Relaxed structures: Pm-3m Sc3InN(100) on Pnma SrCaSn(100)

5 cells of Sc3InN(100) on 2 of SrCaSn(100), with [02-1] along [001]; the film is strained by +3.3% and −3.5% in the plane and +0.4% along its normal. The learned potential PET-MAD placed the film on the substrate, for up to three pairs of terminations. DFT then relaxed up to 6 Å on each side of the interface, with the rest of the substrate held and the rest of the film rigid, and the same atoms of each slab alone.

The interface (24 Ca, 15 In, 15 N, 45 Sc, 24 Sn and 24 Sr atoms), relaxed in r2SCAN+rVV10:
147
Lattice="0 9.6068 0 -10.2823 0 0 0 0 50.4" pbc="T T F"
Sr -8.998 7.885 6.682
Sr -3.857 7.885 6.682
Ca -9.001 3.959 7.316
Ca -3.86 3.959 7.316
Sn -6.426 5.95 7.936
Sn -1.285 5.95 7.936
Sn -8.998 1.097 8.527
Sn -3.856 1.097 8.527
Ca -6.425 9.056 9.172
Ca -1.284 9.056 9.172
Sr -6.425 3.086 10.142
Sr -1.284 3.086 10.142
Sr -8.994 6.578 10.571
Sr -3.853 6.578 10.571
Ca -8.998 0.694 11.682
Ca -3.857 0.694 11.682
Sn -6.426 8.554 12.382
Sn -1.285 8.554 12.382
Sn -8.997 3.751 12.616
Sn -3.856 3.751 12.616
Ca -6.426 5.484 13.349
Ca -1.285 5.484 13.349
Sr -6.426 1.752 14.422
Sr -1.285 1.752 14.422
Sr -8.997 7.855 14.785
Sr -3.856 7.855 14.785
Ca -8.997 4.123 15.858
Ca -3.856 4.123 15.858
Sn -6.426 5.856 16.591
Sn -1.285 5.856 16.591
Sn -8.997 1.053 16.825
Sn -3.856 1.053 16.825
Ca -6.426 8.927 17.557
Ca -1.285 8.927 17.557
Sr -6.426 3.052 18.63
Sr -1.285 3.052 18.63
Sr -8.997 6.555 18.994
Sr -3.856 6.555 18.994
Ca -8.997 0.68 20.067
Ca -3.856 0.68 20.067
Sn -6.426 8.554 20.8
Sn -1.285 8.554 20.8
Sn -8.997 3.751 21.033
Sn -3.856 3.751 21.033
Ca -6.426 5.484 21.766
Ca -1.285 5.484 21.766
Sr -6.426 1.752 22.839
Sr -1.285 1.752 22.839
Sr -8.997 7.855 23.202
Sr -3.856 7.855 23.202
Ca -8.997 4.123 24.275
Ca -3.856 4.123 24.275
Sn -6.426 5.856 25.008
Sn -1.285 5.856 25.008
Sn -8.997 1.053 25.242
Sn -3.856 1.053 25.242
Ca -6.486 8.943 25.919
Ca -1.197 8.932 25.927
Sr -6.579 2.772 26.941
Sr -1.349 2.952 26.898
Sr -3.843 6.788 27.126
Sr -8.818 6.407 27.241
Ca -3.82 0.669 28.875
Ca -0.403 9.485 29.558
Sr -5.027 4.522 29.945
Sr -1.05 6.176 29.91
Ca -6.987 8.358 30.014
Ca -9.073 2.695 30.139
Sn -1.941 3.112 30.34
Sn -6.198 1.633 30.54
Sn -8.143 5.526 30.526
Sn -3.934 7.509 30.516
Sc -8.143 0.651 32.616
Sc -3.988 2.523 32.55
Sc -10.212 4.466 32.63
Sc -3.003 5.431 32.637
Sc -6.071 6.43 32.615
Sc -9.208 7.402 32.6
Sc -5.039 9.318 32.611
Sc -0.952 1.555 32.684
N -9.172 2.553 32.709
Sc -7.094 3.546 32.657
N -5.027 4.482 32.697
N -0.953 6.396 32.691
N -7.132 8.34 32.7
Sc -2.017 8.326 32.658
N -2.998 0.626 32.848
Sc -3.025 0.645 34.937
In -6.091 1.605 34.898
Sc -9.168 2.563 34.895
In -1.972 3.515 34.895
Sc -5.041 4.473 34.883
In -8.149 5.458 34.887
Sc -0.953 6.4 34.889
In -4.033 7.359 34.902
Sc -7.108 8.331 34.883
In -10.196 9.277 34.903
Sc -8.142 0.64 37.124
N -3.003 0.638 37.124
Sc -0.947 1.601 37.125
N -9.172 2.56 37.124
Sc -4.029 2.561 37.124
Sc -7.116 3.522 37.125
Sc -10.198 4.482 37.124
N -5.059 4.481 37.124
Sc -3.003 5.444 37.125
Sc -6.085 6.404 37.124
N -0.946 6.402 37.124
Sc -9.173 7.365 37.125
N -7.116 8.324 37.124
Sc -1.972 8.325 37.124
Sc -5.06 9.286 37.125
Sc -3.001 0.64 39.349
In -6.084 1.599 39.315
Sc -9.17 2.561 39.349
In -1.971 3.52 39.315
Sc -5.057 4.483 39.349
In -8.14 5.442 39.315
Sc -0.944 6.404 39.349
In -4.027 7.363 39.315
Sc -7.114 8.325 39.349
In -10.197 9.284 39.315
Sc -8.139 0.639 41.576
N -3.002 0.636 41.565
Sc -0.945 1.598 41.58
N -9.171 2.557 41.565
Sc -4.026 2.56 41.576
Sc -7.115 3.52 41.58
Sc -10.195 4.482 41.576
N -5.058 4.479 41.565
Sc -3.002 5.441 41.58
Sc -6.082 6.403 41.576
N -0.945 6.4 41.565
Sc -9.171 7.362 41.58
N -7.115 8.321 41.565
Sc -1.969 8.324 41.576
Sc -5.058 9.284 41.58
In -6.084 1.598 43.668
In -1.972 3.519 43.668
In -8.141 5.44 43.668
In -4.028 7.362 43.668
In -10.197 9.283 43.668
Sc -3.002 0.639 43.752
Sc -9.171 2.561 43.752
Sc -5.058 4.482 43.752
Sc -0.945 6.403 43.752
Sc -7.114 8.325 43.752

The strained slab of Pm-3m Sc3InN(100) alone (15 In, 15 N and 45 Sc atoms), relaxed in r2SCAN+rVV10:
75
Lattice="0 9.6068 0 -10.2823 0 0 0 0 25.6" pbc="T T F"
Sc -8.16 0.628 7.205
Sc -4.048 2.548 7.207
Sc -10.217 4.47 7.202
Sc -6.105 6.392 7.205
Sc -1.992 8.311 7.204
Sc -0.96 1.586 7.287
Sc -7.127 3.509 7.285
Sc -3.017 5.429 7.286
Sc -9.186 7.351 7.286
Sc -5.072 9.273 7.286
N -3.016 0.624 7.362
N -9.185 2.547 7.362
N -5.075 4.467 7.362
N -0.96 6.388 7.362
N -7.13 8.311 7.362
Sc -3.014 0.63 9.543
In -6.096 1.59 9.521
Sc -9.184 2.552 9.542
In -1.984 3.511 9.52
Sc -5.072 4.474 9.543
In -8.153 5.433 9.521
Sc -0.959 6.394 9.542
In -4.04 7.353 9.52
Sc -7.128 8.316 9.542
In -10.209 9.275 9.52
Sc -8.154 0.631 11.77
N -3.015 0.629 11.77
Sc -0.959 1.592 11.771
N -9.184 2.55 11.77
Sc -4.041 2.552 11.77
Sc -7.129 3.513 11.771
Sc -10.21 4.473 11.77
N -5.072 4.472 11.77
Sc -3.016 5.435 11.771
Sc -6.098 6.395 11.77
N -0.959 6.393 11.77
Sc -9.185 7.356 11.771
N -7.128 8.315 11.77
Sc -1.985 8.316 11.77
Sc -5.072 9.277 11.771
Sc -3.013 0.631 13.995
In -6.096 1.59 13.961
Sc -9.182 2.552 13.995
In -1.984 3.511 13.961
Sc -5.07 4.474 13.995
In -8.153 5.433 13.961
Sc -0.957 6.395 13.995
In -4.04 7.354 13.961
Sc -7.126 8.316 13.995
In -10.209 9.275 13.961
Sc -8.151 0.63 16.222
N -3.014 0.627 16.211
Sc -0.958 1.589 16.225
N -9.184 2.548 16.211
Sc -4.038 2.551 16.222
Sc -7.127 3.511 16.225
Sc -10.208 4.473 16.222
N -5.071 4.469 16.211
Sc -3.014 5.432 16.225
Sc -6.095 6.394 16.222
N -0.958 6.391 16.211
Sc -9.184 7.353 16.225
N -7.127 8.312 16.211
Sc -1.982 8.315 16.222
Sc -5.071 9.275 16.225
In -6.097 1.589 18.313
In -1.984 3.51 18.313
In -8.153 5.431 18.313
In -4.04 7.353 18.313
In -10.21 9.274 18.313
Sc -3.014 0.63 18.398
Sc -9.183 2.551 18.398
Sc -5.07 4.473 18.398
Sc -0.958 6.394 18.398
Sc -7.127 8.316 18.398

The interface (24 Ca, 15 In, 15 N, 45 Sc, 24 Sn and 24 Sr atoms), relaxed in r2SCAN+rVV10:
147
Lattice="0 9.6068 0 -10.2823 0 0 0 0 51.2" pbc="T T F"
Sr -8.998 7.885 6.54
Sr -3.857 7.885 6.54
Ca -9.001 3.959 7.175
Ca -3.86 3.959 7.175
Sn -6.426 5.95 7.794
Sn -1.285 5.95 7.794
Sn -8.998 1.097 8.386
Sn -3.856 1.097 8.386
Ca -6.425 9.056 9.031
Ca -1.284 9.056 9.031
Sr -6.425 3.086 10
Sr -1.284 3.086 10
Sr -8.994 6.578 10.43
Sr -3.853 6.578 10.43
Ca -8.998 0.694 11.54
Ca -3.857 0.694 11.54
Sn -6.426 8.554 12.241
Sn -1.285 8.554 12.241
Sn -8.997 3.751 12.475
Sn -3.856 3.751 12.475
Ca -6.426 5.484 13.207
Ca -1.285 5.484 13.207
Sr -6.426 1.752 14.28
Sr -1.285 1.752 14.28
Sr -8.997 7.855 14.644
Sr -3.856 7.855 14.644
Ca -8.997 4.123 15.717
Ca -3.856 4.123 15.717
Sn -6.426 5.856 16.45
Sn -1.285 5.856 16.45
Sn -8.997 1.053 16.683
Sn -3.856 1.053 16.683
Ca -6.426 8.927 17.416
Ca -1.285 8.927 17.416
Sr -6.426 3.052 18.489
Sr -1.285 3.052 18.489
Sr -8.997 6.555 18.852
Sr -3.856 6.555 18.852
Ca -8.997 0.68 19.925
Ca -3.856 0.68 19.925
Sn -6.426 8.554 20.658
Sn -1.285 8.554 20.658
Sn -8.997 3.751 20.892
Sn -3.856 3.751 20.892
Ca -6.426 5.484 21.625
Ca -1.285 5.484 21.625
Sr -6.426 1.752 22.698
Sr -1.285 1.752 22.698
Sr -8.997 7.855 23.061
Sr -3.856 7.855 23.061
Ca -8.997 4.123 24.134
Ca -3.856 4.123 24.134
Sn -6.426 5.856 24.867
Sn -1.285 5.856 24.867
Sn -8.997 1.053 25.1
Sn -3.856 1.053 25.1
Ca -6.398 8.902 25.873
Ca -1.319 8.884 25.882
Sr -6.421 3.043 26.902
Sr -1.3 3.069 26.908
Sr -9.019 6.485 27.333
Sr -3.912 6.453 27.535
Ca -9 0.519 28.286
Ca -3.814 0.549 28.491
Sn -6.431 8.55 29.041
Sn -1.239 8.389 29.052
Sn -9.024 3.689 29.395
Sn -3.878 3.686 29.671
Ca -1.3 5.495 30.332
Ca -6.81 5.787 30.437
Sr -6.507 1.928 30.623
Sr -1.018 1.73 30.738
Sc -8.888 3.686 33.231
Sc -4.659 5.486 33.319
Sc -0.622 7.578 33.27
Sc -6.815 9.318 33.332
Sc -2.946 1.835 33.407
In -1.654 4.602 33.435
In -3.735 8.473 33.398
In -9.812 0.772 33.483
In -7.84 6.517 33.452
In -5.823 2.722 33.617
Sc -0.644 2.708 35.53
Sc -9.894 5.583 35.522
Sc -2.691 6.556 35.524
Sc -5.769 7.489 35.528
N -0.645 7.508 35.531
Sc -1.679 9.434 35.505
Sc -4.777 0.751 35.597
Sc -7.865 1.735 35.559
N -2.716 1.741 35.576
N -8.882 3.661 35.568
Sc -3.739 3.671 35.63
Sc -6.839 4.626 35.59
N -4.754 5.583 35.56
Sc -8.866 8.449 35.553
N -6.817 9.411 35.569
In -9.907 0.777 37.802
Sc -2.689 1.734 37.793
In -5.8 2.697 37.821
Sc -8.893 3.662 37.786
In -1.667 4.627 37.803
Sc -4.76 5.592 37.792
In -7.848 6.54 37.812
Sc -0.65 7.505 37.774
In -3.723 8.46 37.804
Sc -6.826 9.413 37.789
Sc -4.763 0.778 40.019
Sc -7.845 1.739 40.018
N -2.706 1.737 40.018
Sc -0.65 2.7 40.019
N -8.876 3.659 40.018
Sc -3.732 3.66 40.018
Sc -6.82 4.621 40.019
Sc -9.902 5.581 40.018
N -4.763 5.58 40.018
Sc -2.707 6.543 40.019
Sc -5.789 7.503 40.018
N -0.65 7.501 40.018
Sc -8.876 8.464 40.019
N -6.819 9.423 40.018
Sc -1.676 9.424 40.018
Sc -2.705 1.739 42.246
Sc -8.875 3.661 42.246
Sc -4.761 5.582 42.246
Sc -0.649 7.503 42.246
Sc -6.818 9.425 42.246
In -9.899 0.776 42.263
In -5.786 2.698 42.263
In -1.673 4.619 42.263
In -7.842 6.54 42.263
In -3.729 8.462 42.263
N -2.708 1.733 44.427
N -8.877 3.654 44.427
N -4.764 5.576 44.427
N -0.651 7.497 44.427
N -6.821 9.418 44.427
Sc -4.765 0.773 44.508
Sc -0.652 2.694 44.508
Sc -6.822 4.616 44.508
Sc -2.709 6.537 44.508
Sc -8.878 8.459 44.508
Sc -7.854 1.735 44.582
Sc -3.741 3.656 44.582
Sc -9.91 5.578 44.582
Sc -5.797 7.499 44.582
Sc -1.684 9.42 44.582

The strained slab of Pm-3m Sc3InN(100) alone (15 In, 15 N and 45 Sc atoms), relaxed in r2SCAN+rVV10:
75
Lattice="0 9.6068 0 -10.2823 0 0 0 0 25.6" pbc="T T F"
Sc -2.702 1.738 7.172
Sc -8.874 3.66 7.171
Sc -4.76 5.581 7.172
Sc -0.646 7.502 7.172
Sc -6.816 9.423 7.171
In -9.901 0.778 7.277
In -5.787 2.699 7.277
In -1.674 4.621 7.277
In -7.844 6.542 7.278
In -3.731 8.463 7.277
Sc -4.76 0.778 9.367
Sc -7.844 1.739 9.354
N -2.703 1.739 9.379
Sc -0.646 2.699 9.367
N -8.872 3.66 9.379
Sc -3.731 3.66 9.355
Sc -6.816 4.62 9.367
Sc -9.9 5.581 9.357
N -4.759 5.581 9.379
Sc -2.703 6.542 9.367
Sc -5.787 7.503 9.356
N -0.646 7.503 9.379
Sc -8.872 8.464 9.367
N -6.816 9.424 9.379
Sc -1.675 9.424 9.355
In -9.901 0.778 11.62
Sc -2.703 1.739 11.6
In -5.788 2.7 11.62
Sc -8.872 3.66 11.6
In -1.675 4.621 11.62
Sc -4.76 5.581 11.6
In -7.844 6.542 11.62
Sc -0.647 7.503 11.6
In -3.731 8.464 11.62
Sc -6.816 9.425 11.6
Sc -4.761 0.78 13.832
Sc -7.843 1.74 13.832
N -2.704 1.738 13.831
Sc -0.648 2.701 13.832
N -8.873 3.66 13.831
Sc -3.73 3.661 13.832
Sc -6.817 4.622 13.832
Sc -9.899 5.582 13.832
N -4.76 5.581 13.831
Sc -2.704 6.544 13.832
Sc -5.786 7.504 13.832
N -0.647 7.502 13.831
Sc -8.874 8.465 13.832
N -6.817 9.424 13.831
Sc -1.673 9.425 13.832
In -9.896 0.777 16.077
Sc -2.703 1.74 16.059
In -5.783 2.699 16.077
Sc -8.872 3.662 16.059
In -1.67 4.62 16.077
Sc -4.759 5.583 16.059
In -7.84 6.542 16.077
Sc -0.646 7.505 16.059
In -3.727 8.463 16.077
Sc -6.816 9.426 16.059
N -2.705 1.734 18.24
N -8.875 3.655 18.24
N -4.762 5.577 18.24
N -0.649 7.498 18.24
N -6.818 9.42 18.24
Sc -4.763 0.774 18.322
Sc -0.65 2.696 18.322
Sc -6.819 4.617 18.322
Sc -2.706 6.538 18.322
Sc -8.876 8.46 18.322
Sc -7.851 1.736 18.396
Sc -3.738 3.657 18.396
Sc -9.908 5.579 18.396
Sc -5.795 7.5 18.396
Sc -1.682 9.421 18.396
